Relaxed point defects in CaV2P2O10 (Fdd2)

Each is one defect in a periodic cell, named by the atoms that it adds and removes. Nearby atoms may have rearranged, and its site needn't be the most stable one. Unless it was free, the lattice is the bulk crystal's, which may come from another functional.

One O vacancy (Ca8O79P16V16, net moment 18 μB), relaxed in r2SCAN+U:
119
Lattice="-11.6708 0 0 -5.8354 7.9122 -7.207 11.6708 -15.8243 0" pbc="T T T"
O -1.304 -4.17 -7.158
Ca -0.004 -0.051 -7.205
O -4.639 -3.778 -7.142
O -7.103 3.683 -7.12
O -10.438 4.159 -7.137
O -8.616 1.5 -6.729
O -8.908 6.317 -6.663
O -2.835 -6.279 -6.637
O -3.14 -1.68 -6.636
V 1.205 -6.066 -6.492
V -7.186 -1.912 -6.447
V -13.009 6.005 -6.448
V -4.292 2.047 -6.293
O -11.799 2.246 -6.172
O 0.136 -2.406 -6.043
O -5.735 5.528 -6.012
O -6.071 -5.504 -5.92
O -4.208 -8.148 -5.582
O 4.098 -7.619 -5.564
O -1.725 0.176 -5.644
P 2.873 -8.575 -5.456
P -2.964 -7.243 -5.457
O 2.8 -5.183 -5.526
Ca -2.943 -3.927 -5.469
O -8.807 -2.652 -5.468
P -2.968 -0.703 -5.462
O -10.007 -0.274 -5.545
P -8.766 0.639 -5.461
O -2.97 2.612 -5.452
O -14.667 5.278 -5.469
Ca -8.79 3.889 -5.421
O -1.715 -8.142 -5.347
O 1.612 -7.687 -5.349
O -7.521 -0.268 -5.31
O -4.2 0.207 -5.33
O 0.073 -5.576 -4.888
O -6.017 -2.436 -4.861
O -5.731 2.389 -4.877
O -0.196 -10.232 -4.844
V 4.038 -5.797 -4.735
V -4.275 -9.974 -4.647
V -10.096 -2.096 -4.641
V -1.454 1.931 -4.565
O -8.903 1.609 -4.291
O 3.036 -9.458 -4.217
O -3.122 -6.361 -4.208
O -2.796 -1.61 -4.227
O 4.569 -11.583 -3.777
O -4.649 -4.301 -3.804
O -1.273 -3.744 -3.759
O -10.482 3.725 -3.813
P -0.044 -11.2 -3.655
O 5.766 -9.126 -3.668
P -0.037 -4.663 -3.661
P -5.879 -3.365 -3.658
O -0.054 -1.35 -3.672
O -11.725 1.321 -3.664
P -5.877 3.308 -3.658
Ca -0.026 -7.974 -3.634
Ca -5.866 0.063 -3.645
O 7.04 -11.615 -3.516
O -7.122 -4.288 -3.535
O 1.218 -3.77 -3.536
O -12.961 3.743 -3.523
O -3.104 -9.517 -3.053
O 3.057 -6.396 -3.136
O -8.936 -1.664 -3.04
O -2.864 1.602 -3.034
V 4.505 -9.774 -2.853
V -1.35 -1.903 -2.854
V -10.336 1.905 -2.786
V -4.131 -5.805 -2.603
O -0.159 -5.598 -2.452
O 0.132 -10.283 -2.428
O -5.719 -2.486 -2.416
O -6.043 2.38 -2.448
O -1.711 -7.674 -1.995
O -4.215 -0.288 -1.987
O -7.573 0.225 -2.006
O 2.868 -13.202 -1.88
Ca 8.73 -11.947 -1.863
O 2.875 -10.541 -1.868
P -2.959 -8.575 -1.86
O 1.661 -8.162 -1.946
P 2.896 -7.244 -1.863
O -2.977 -2.65 -1.867
P -8.792 -0.701 -1.851
P -2.986 0.64 -1.857
O -4.196 -7.631 -1.786
O -2.901 -5.184 -1.806
Ca 2.886 -3.922 -1.803
O 4.151 -8.131 -1.701
O -1.728 -0.251 -1.749
O -10.048 0.169 -1.705
O -5.684 -5.488 -1.411
O 5.672 -10.251 -1.266
O 0.039 -13.571 -1.159
O -0.211 -2.344 -1.232
V 4.181 -13.762 -1.05
V 1.571 -10.01 -1.048
V -4.266 -2.095 -1.047
V -1.306 -6.056 -0.845
O 2.75 -6.253 -0.709
O 8.524 -14.313 -0.597
O -2.828 -9.449 -0.608
O -8.607 -1.615 -0.625
O 7.005 -12.156 -0.223
O -1.291 -11.646 -0.163
O 1.204 -4.173 -0.191
O -7.086 -3.749 -0.156
O 5.758 -14.557 -0.094
P 5.796 -11.21 -0.073
O -0.064 -9.26 -0.061
P -5.843 -4.662 -0.106
O -5.889 -1.346 -0.071
Ca -0.056 -0.041 -0.068
P -0.066 -12.576 -0.008
O -0.026 -6.641 -0.032
P -0.048 -3.292 -0.039

One V vacancy (Ca8O80P16V15, net moment 11 μB), relaxed in r2SCAN+U:
119
Lattice="-11.6708 0 0 -5.8354 7.9122 -7.207 11.6708 -15.8243 0" pbc="T T T"
O -1.308 -4.237 -7.171
O -5.793 -1.31 -7.185
P -11.77 3.271 -7.157
O -7.085 3.712 -7.154
P -5.795 -4.629 -7.147
O -10.465 4.108 -7.15
O -4.552 -3.726 -7.033
O -2.759 -6.578 -6.93
O -8.626 1.569 -6.805
O -2.968 -1.518 -6.651
O -8.892 6.283 -6.628
V -4.528 1.911 -6.464
V -7.122 -1.861 -6.409
V -12.96 6.04 -6.429
V 1.537 -5.882 -6.275
O 0.08 -2.445 -5.985
O -5.683 5.529 -6.002
O -5.984 -5.529 -5.891
O -11.861 2.624 -5.714
O 4.136 -7.648 -5.554
O -10.003 -0.235 -5.615
O -4.102 -8.089 -5.472
P -2.82 -7.215 -5.488
O 2.818 -5.305 -5.469
O -8.816 -2.631 -5.487
O -1.632 0.343 -5.513
P -8.782 0.695 -5.524
P 2.899 -8.577 -5.441
P -2.869 -0.601 -5.429
O -7.521 -0.168 -5.371
O -2.799 2.645 -5.392
Ca -8.783 4.023 -5.393
O -14.622 5.292 -5.447
O -1.616 -8.173 -5.342
O 1.637 -7.698 -5.341
Ca -2.855 -3.891 -5.332
O -4.13 0.277 -5.326
O -0.149 -10.248 -4.792
O 0.146 -5.562 -4.785
O -5.659 2.37 -4.838
O -6.16 -2.179 -4.707
V -4.2 -9.941 -4.592
V -10.083 -2.076 -4.642
V -13.187 2.101 -4.559
O -2.755 -6.098 -4.513
V -7.108 -5.986 -4.389
O -8.937 1.687 -4.372
O 3.059 -9.48 -4.204
O -2.707 -1.497 -4.199
O -4.555 -4.003 -3.979
O 4.61 -11.613 -3.777
O -1.201 -3.653 -3.711
P -5.791 -3.259 -3.663
Ca -5.831 0.03 -3.662
O -10.419 3.774 -3.689
P 0.002 -11.171 -3.58
O 5.801 -9.235 -3.646
Ca -0.048 -7.919 -3.625
O -5.976 -6.671 -3.591
P -0.003 -4.604 -3.602
O -7.036 -4.243 -3.6
O 0.009 -1.278 -3.636
O -11.639 1.409 -3.551
P -5.823 3.3 -3.631
O 7.097 -11.629 -3.472
O 1.267 -3.744 -3.46
O -12.927 3.74 -3.455
O 3.099 -6.361 -3.132
O -8.863 -1.655 -3.062
O -2.719 1.517 -3.12
O -3.004 -9.49 -3.049
V 4.513 -9.817 -2.841
V -1.277 -1.839 -2.806
V -10.238 1.957 -2.753
O -6 2.381 -2.411
O 0.116 -10.27 -2.343
O -0.222 -5.496 -2.34
O -5.722 -2.483 -2.332
O 1.662 -8.141 -1.991
O -4.144 -0.257 -1.98
O -7.503 0.213 -2.014
O 2.966 -13.266 -1.9
O -1.76 -7.594 -1.906
P 2.912 -7.252 -1.866
O -2.846 -5.173 -1.895
P -8.751 -0.699 -1.87
O 2.869 -10.56 -1.837
P -2.986 -8.593 -1.794
Ca -8.687 -3.915 -1.803
O -2.925 -2.619 -1.848
O -10.006 0.176 -1.774
P -2.912 0.658 -1.846
Ca -2.9 -11.786 -1.726
O 4.133 -8.168 -1.734
O -1.659 -0.225 -1.655
O -4.245 -7.856 -1.563
O 5.635 -10.286 -1.225
O -0.126 -2.332 -1.221
O 0.193 -13.52 -1.103
V -1.702 -5.847 -1.107
V 1.613 -9.97 -0.993
V -4.249 -2.123 -1.042
V 4.345 -13.916 -0.936
O -6.016 -5.755 -0.927
O 8.58 -14.178 -0.696
O -2.624 -9.578 -0.652
O 2.742 -6.292 -0.682
O -8.582 -1.578 -0.622
O 7.03 -12.115 -0.171
O 1.247 -4.191 -0.16
O 5.703 -14.443 -0.092
O -1.193 -11.633 -0.065
Ca 5.799 -7.967 -0.102
O -7.124 -3.668 -0.073
P 5.777 -11.235 -0.034
O 0.04 -6.593 -0.04
P 0.002 -3.286 -0.027
O -5.824 -1.322 -0.035
Ca -11.608 -0.028 -0.001
